Relaxed structures: P-3m1 MgCl2(0001) on Fm-3m PbSe(100)

5 cells of MgCl2(0001) on 3 of PbSe(100), with [1-100] along [001]; the film is strained by +2.0% and −1.8% in the plane and −0.1% along its normal. The learned potential PET-MAD placed the film on the substrate, for up to three pairs of terminations. DFT then relaxed up to 6 Å on each side of the interface, with the rest of the substrate held and the rest of the film rigid, and the same atoms of each slab alone.

The interface (40 Cl, 20 Mg, 24 Pb and 24 Se atoms), relaxed in r2SCAN+rVV10:
108
Lattice="4.3452 4.3452 0 -8.6904 4.3452 0 0 0 60.48" pbc="T T F"
Se -4.348 4.338 7.744
Se -0.003 4.338 7.744
Se -4.348 8.683 7.744
Pb -2.178 2.171 7.764
Pb 2.167 2.171 7.764
Pb -2.178 6.516 7.764
Se -2.177 2.169 10.649
Se 2.168 2.169 10.649
Pb -4.349 4.345 10.642
Pb -0.004 4.345 10.642
Pb 4.342 4.345 10.642
Se -2.177 6.514 10.649
Se 0 0 13.851
Pb -2.173 2.173 13.851
Pb 2.173 2.173 13.851
Se -4.345 4.345 13.851
Se 0 4.345 13.851
Pb -2.173 6.518 13.851
Pb 0 0 16.923
Se -2.173 2.173 16.923
Se 2.173 2.173 16.923
Pb -4.345 4.345 16.923
Pb 0 4.345 16.923
Se -2.173 6.518 16.923
Se 0 0 19.995
Pb -2.173 2.173 19.995
Pb 2.173 2.173 19.995
Se -4.345 4.345 19.995
Se 0 4.345 19.995
Pb -2.173 6.518 19.995
Pb 0 0 23.068
Se -2.173 2.173 23.068
Se 2.173 2.173 23.068
Pb -4.345 4.345 23.068
Pb 0 4.345 23.068
Se -2.173 6.518 23.068
Se -4.35 4.338 26.239
Se -0.007 4.336 26.24
Se -4.357 8.677 26.239
Pb -2.181 2.161 26.252
Pb -6.526 6.506 26.251
Pb -2.18 6.507 26.252
Pb -4.361 4.323 29.136
Pb -0.01 4.329 29.136
Pb -4.343 8.687 29.134
Se -2.18 2.164 29.169
Se 2.152 2.151 29.168
Se -2.171 6.518 29.17
Cl -0.378 2.525 32.546
Cl -6.467 4.258 32.545
Cl 3.102 3.404 32.551
Cl -3.002 5.111 32.562
Cl 0.467 5.993 32.555
Mg -1.839 1.071 33.916
Mg 1.639 1.937 33.909
Mg -4.453 3.67 33.935
Mg -0.972 4.539 33.932
Mg -3.576 7.152 33.922
Cl 0.187 0.488 35.29
Cl -2.425 3.081 35.297
Cl 1.057 3.957 35.291
Cl -5.037 5.701 35.292
Cl -1.563 6.563 35.3
Cl -0.439 2.471 38.385
Cl 3.037 3.34 38.385
Cl -6.522 4.209 38.385
Cl -3.046 5.078 38.385
Cl 0.43 5.947 38.385
Mg -1.893 1.016 39.752
Mg 1.583 1.885 39.752
Mg -4.5 3.624 39.752
Mg -1.024 4.493 39.752
Mg -3.631 7.1 39.752
Cl 0.128 0.43 41.116
Cl -2.479 3.038 41.116
Cl 0.997 3.907 41.116
Cl -5.087 5.645 41.116
Cl -1.61 6.514 41.116
Cl -0.439 2.471 44.222
Cl 3.037 3.34 44.222
Cl -6.522 4.209 44.222
Cl -3.046 5.078 44.222
Cl 0.43 5.947 44.222
Mg -1.893 1.016 45.589
Mg 1.583 1.885 45.589
Mg -4.5 3.624 45.589
Mg -1.024 4.493 45.589
Mg -3.631 7.1 45.589
Cl 0.128 0.43 46.953
Cl -2.479 3.038 46.953
Cl 0.997 3.907 46.953
Cl -5.087 5.645 46.953
Cl -1.61 6.514 46.953
Cl -0.491 2.423 50.025
Cl 2.986 3.292 50.025
Cl -6.574 4.162 50.025
Cl -3.098 5.031 50.025
Cl 0.378 5.9 50.025
Mg 1.529 1.839 51.389
Mg -4.554 3.577 51.389
Mg -1.078 4.446 51.389
Mg 2.399 5.315 51.389
Mg -3.685 7.053 51.389
Cl 0.076 0.383 52.761
Cl -2.531 2.99 52.761
Cl 0.945 3.859 52.761
Cl -5.138 5.597 52.761
Cl -1.662 6.467 52.761

The strained slab of P-3m1 MgCl2(0001) alone (40 Cl and 20 Mg atoms), relaxed in r2SCAN+rVV10:
60
Lattice="4.3452 4.3452 0 -8.6904 4.3452 0 0 0 33.6" pbc="T T F"
Cl -0.386 2.515 6.702
Cl 3.089 3.385 6.701
Cl -6.469 4.252 6.7
Cl -2.994 5.123 6.704
Cl 0.481 5.991 6.703
Mg -1.841 1.063 8.078
Mg 1.636 1.93 8.077
Mg -4.449 3.669 8.079
Mg -0.971 4.537 8.08
Mg -3.579 7.143 8.073
Cl 0.181 0.472 9.438
Cl -2.426 3.082 9.443
Cl 1.053 3.951 9.441
Cl -5.032 5.688 9.442
Cl -1.555 6.557 9.443
Cl -0.44 2.458 12.524
Cl 3.036 3.327 12.524
Cl -6.523 4.196 12.524
Cl -3.047 5.065 12.524
Cl 0.429 5.934 12.524
Mg -1.894 1.003 13.891
Mg 1.582 1.872 13.891
Mg -4.501 3.61 13.891
Mg -1.025 4.479 13.891
Mg -3.632 7.087 13.891
Cl 0.127 0.417 15.255
Cl -2.48 3.024 15.255
Cl 0.996 3.893 15.255
Cl -5.088 5.631 15.255
Cl -1.611 6.5 15.255
Cl -0.44 2.458 18.361
Cl 3.036 3.327 18.361
Cl -6.523 4.196 18.361
Cl -3.047 5.065 18.361
Cl 0.429 5.934 18.361
Mg -1.894 1.003 19.728
Mg 1.582 1.872 19.728
Mg -4.501 3.61 19.728
Mg -1.025 4.479 19.728
Mg -3.632 7.087 19.728
Cl 0.127 0.417 21.092
Cl -2.48 3.024 21.092
Cl 0.996 3.893 21.092
Cl -5.088 5.631 21.092
Cl -1.611 6.5 21.092
Cl -0.492 2.41 24.164
Cl 2.985 3.279 24.164
Cl -6.575 4.148 24.164
Cl -3.099 5.017 24.164
Cl 0.377 5.887 24.164
Mg 1.528 1.826 25.528
Mg -4.555 3.564 25.528
Mg -1.079 4.433 25.528
Mg 2.398 5.302 25.528
Mg -3.686 7.04 25.528
Cl 0.075 0.37 26.9
Cl -2.532 2.977 26.9
Cl 0.944 3.846 26.9
Cl -5.139 5.584 26.9
Cl -1.663 6.453 26.9
